Relaxed surfaces of GeIrO4 (Cmmm)

Miller indices refer to the conventional cell with roughly a = 6.3 Å, b = 6.4 Å, c = 3.1 Å. A slab's termination, or an adsorbate's site, needn't be the most stable one. Unless it was free, the lattice is the bulk crystal's, which may come from another functional.

A (100) slab with N added as an adsorbate (Ge12Ir12NO48, net moment 1.2 μB), relaxed in RPBE with the first 44 atoms held:
73
Lattice="6.1577 0 0 0 12.9074 0 0 0 23.324" pbc="T T F"
O 0 6.452 5.896
O 3.079 6.452 5.896
O 0 12.905 5.896
O 3.079 12.905 5.896
O 1.539 2.035 7.025
O 4.618 2.035 7.025
O 1.539 4.412 7.021
O 4.618 4.412 7.021
O 1.539 8.489 7.025
O 4.618 8.489 7.025
O 1.539 10.866 7.021
O 4.618 10.866 7.021
Ir 1.539 6.451 7.096
Ir 4.618 6.451 7.096
Ir 1.539 12.904 7.096
Ir 4.618 12.904 7.096
Ge 0 3.224 7.295
Ge 3.079 3.224 7.295
Ge 0 9.678 7.295
Ge 3.079 9.678 7.295
O 0 6.451 8.424
O 3.079 6.451 8.424
O 0 12.904 8.424
O 3.079 12.904 8.424
O 0 3.228 9.127
O 3.079 3.228 9.127
O 0 9.682 9.127
O 3.079 9.682 9.127
Ge 0 0 10.412
Ge 3.079 0 10.412
O 1.539 1.21 10.41
O 4.618 1.21 10.41
Ir 1.539 3.227 10.412
Ir 4.618 3.227 10.412
O 1.539 5.244 10.414
O 4.618 5.244 10.414
Ge 0 6.454 10.412
Ge 3.079 6.454 10.412
O 1.539 7.664 10.41
O 4.618 7.664 10.41
Ir 1.539 9.681 10.412
Ir 4.618 9.681 10.412
O 1.539 11.697 10.414
O 4.618 11.697 10.414
O 0 3.231 11.695
O 3.079 3.226 11.699
O 0 9.673 11.695
O 3.079 9.678 11.699
O 0 0.002 12.384
O 3.079 0.002 12.414
O 0 6.457 12.411
O 3.079 6.457 12.379
Ge 0 3.211 13.52
Ge 3.079 3.232 13.54
Ge 0 9.699 13.52
Ge 3.079 9.677 13.54
Ir 1.521 0.001 13.73
Ir 4.637 0.001 13.73
O 1.52 2.035 13.799
O 4.638 2.035 13.799
O 1.514 4.406 13.833
O 4.644 4.406 13.833
Ir 1.518 6.455 13.756
Ir 4.64 6.455 13.756
O 1.513 8.504 13.837
O 4.644 8.504 13.837
O 1.52 10.875 13.796
O 4.638 10.875 13.796
O 3.079 0 14.894
O 3.079 6.454 14.905
O 0 0 14.969
N 0 6.452 15.036
O 0 6.448 16.241
